Relaxed structures from a DFT study of these cases:
- methoxo(methyl)bis(methylcyclopentadienyl)hafnium adsorbed on AlN(0001), with NH2 on three in four of the top Al atoms and NH3 on the rest
- the reaction N-H* + Hf(MeCp)2Me(OMe) → N-Hf(MeCp)2(OMe)* + CH4 (Hf(MeCp)2Me(OMe) = methoxo(methyl)bis(methylcyclopentadienyl)hafnium) on AlN(0001), with NH2 on three in four of the top Al atoms and NH3 on the rest
- the reaction N-H* + Hf(MeCp)2Me(OMe) → N-Hf(MeCp)2Me* + MeOH (with that N pulled off the surface, so that the unit has no bond to the surface; Hf(MeCp)2Me(OMe) = methoxo(methyl)bis(methylcyclopentadienyl)hafnium) on AlN(0001), with NH2 on three in four of the top Al atoms and NH3 on the rest

They can include metastable forms and reference structures, such as a clean host or a free molecule. Learned potentials proposed many of the starting structures, and made any amorphous part.

A slab (Al48C14H56HfN60O), relaxed in r2SCAN+rVV10 with the first 57 atoms held:
180
Lattice="10.7517 0 0 -5.3759 9.3113 0 0 0 35" pbc="T T F"
H 1.787 0.009 6
H -0.886 1.552 6
H 1.786 3.095 6
H 7.163 3.113 6
H 4.49 4.656 6
H 1.787 6.216 6
H 7.163 6.199 6
H -0.885 7.759 6
H 1.787 9.303 6
N 7.169 0.002 7.022
N 4.48 1.552 7.023
N 9.854 1.552 7.022
N 1.793 3.106 7.022
N 7.169 3.103 7.022
N -0.896 4.656 7.023
N 4.478 4.656 7.022
N -3.583 6.209 7.023
N 1.793 6.206 7.022
N -0.897 7.76 7.023
N 4.48 7.759 7.023
N -3.583 9.31 7.023
Al 3.621 0.063 7.587
Al 0.896 1.552 7.617
Al 6.199 1.552 7.587
Al 3.62 3.041 7.587
Al -1.755 3.167 7.587
Al 0.823 4.656 7.587
Al 6.272 4.656 7.617
Al -1.755 6.144 7.587
Al 3.62 6.271 7.587
Al 0.896 7.76 7.617
Al 6.199 7.759 7.587
Al 3.621 9.248 7.587
N 3.584 0 9.482
N 8.96 0 9.482
N 0.896 1.552 9.482
N 6.272 1.552 9.482
N -1.792 3.104 9.482
N 3.584 3.104 9.482
N 0.896 4.656 9.482
N 6.272 4.656 9.482
N -1.792 6.207 9.482
N 3.584 6.207 9.482
N -4.48 7.759 9.482
N 0.896 7.759 9.482
Al 1.792 0 10.07
Al 7.168 0 10.07
Al -0.896 1.552 10.07
Al 4.48 1.552 10.07
Al 1.792 3.104 10.07
Al 7.168 3.104 10.07
Al -0.896 4.656 10.07
Al 4.48 4.656 10.07
Al -3.584 6.207 10.07
Al 1.792 6.207 10.07
Al -0.896 7.759 10.07
Al 4.48 7.759 10.07
N 1.791 0.006 11.949
N -0.89 1.552 11.948
N 7.165 3.109 11.948
N 7.164 6.204 11.949
N -0.891 7.758 11.948
N 1.788 9.306 11.947
N 4.478 1.553 11.957
N 1.79 3.103 11.954
N -0.895 4.656 11.958
N 4.483 4.653 11.953
N 1.792 6.21 11.953
N 4.48 7.758 11.957
Al 8.957 0.005 12.555
Al 0.897 1.553 12.583
Al 6.277 1.553 12.557
Al 3.58 3.107 12.572
Al 8.957 3.099 12.558
Al 0.9 4.657 12.571
Al 6.271 4.656 12.583
Al -1.797 6.212 12.561
Al 3.583 6.201 12.567
Al -4.473 7.761 12.559
Al 0.895 7.758 12.581
Al -1.793 9.305 12.56
N 8.956 0.007 14.431
N 6.278 1.552 14.434
N 8.956 3.098 14.436
N -1.802 6.211 14.441
N -4.472 7.766 14.438
N -1.789 9.301 14.439
N 0.898 1.554 14.463
N 3.578 3.101 14.461
N 0.895 4.663 14.458
N 6.271 4.657 14.464
N 3.59 6.202 14.454
N 0.895 7.756 14.46
Al 4.487 1.544 14.979
Al -0.907 4.653 14.979
Al 4.481 7.768 14.971
Al 1.799 0.008 15.07
Al 7.167 0.001 15.068
Al 9.853 1.55 15.073
Al 1.781 3.107 15.093
Al 7.17 3.102 15.074
Al 4.485 4.647 15.09
Al 1.801 6.216 15.084
Al 7.158 6.21 15.074
Al -0.892 7.75 15.074
N 7.106 0.003 16.93
N 1.884 0.072 16.932
N 4.522 1.464 16.918
N 9.88 1.494 16.938
N 1.65 3.135 16.936
N 7.198 3.156 16.937
N 4.513 4.513 16.937
N -0.996 4.659 16.918
N 1.889 6.32 16.926
N 7.071 6.251 16.938
N -0.868 7.649 16.94
N 4.537 7.84 16.9
H 5.368 0.932 17.199
H 3.659 0.986 17.231
H -0.069 2.051 17.234
H 6.313 3.575 17.227
H -1.885 4.197 17.197
H -0.971 5.642 17.236
H 5.386 7.342 17.217
H 1.833 8.34 17.224
H 4.577 8.84 17.177
H 1.09 0.561 17.332
H 4.574 2.411 17.299
H -0.207 4.131 17.298
H 6.998 5.323 17.34
H 3.707 7.419 17.319
H -0.041 8.101 17.321
H 7.896 0.466 17.364
H 9.096 1.956 17.384
H 7.19 2.248 17.389
H 1.779 4.005 17.432
H 3.657 4.189 17.365
H 2.579 5.769 17.414
H -2.842 6.63 17.365
H -1.632 8.153 17.379
H -3.548 8.462 17.354
H 2.014 2.388 17.513
H 4.909 5.232 17.529
H 1.048 6.357 17.486
H 1.932 5.108 19.334
H 6.336 7.632 19.265
H 5.3 9.068 19.376
H 3.427 4.165 19.505
H 8.236 0.101 19.611
H 5.914 4.086 19.728
H 0.931 7.387 19.799
C 5.602 8.151 19.895
H 6.85 5.547 20.04
C 2.631 4.677 20.055
O 4.499 7.332 20.144
C 6.47 4.631 20.495
C 7.966 0.342 20.64
H 7.189 1.111 20.606
H 2.079 3.904 20.602
H 7.332 4.016 20.769
C 1.275 7.433 20.823
H -4.65 8.444 20.826
H 8.84 0.771 21.132
Hf 3.471 6.278 21.411
C 2.094 8.446 21.361
H 4.225 3.193 21.729
C 5.617 4.923 21.687
H 0.377 5.605 21.736
C 0.982 6.492 21.848
C 4.558 4.12 22.172
H 6.414 6.859 22.434
C 5.711 6.046 22.544
C 2.362 8.096 22.709
C 1.639 6.91 23.018
C 4 4.74 23.313
H 2.959 8.676 23.398
C 4.716 5.94 23.543
H 3.176 4.364 23.9
H 1.621 6.41 23.974
H 4.54 6.644 24.342
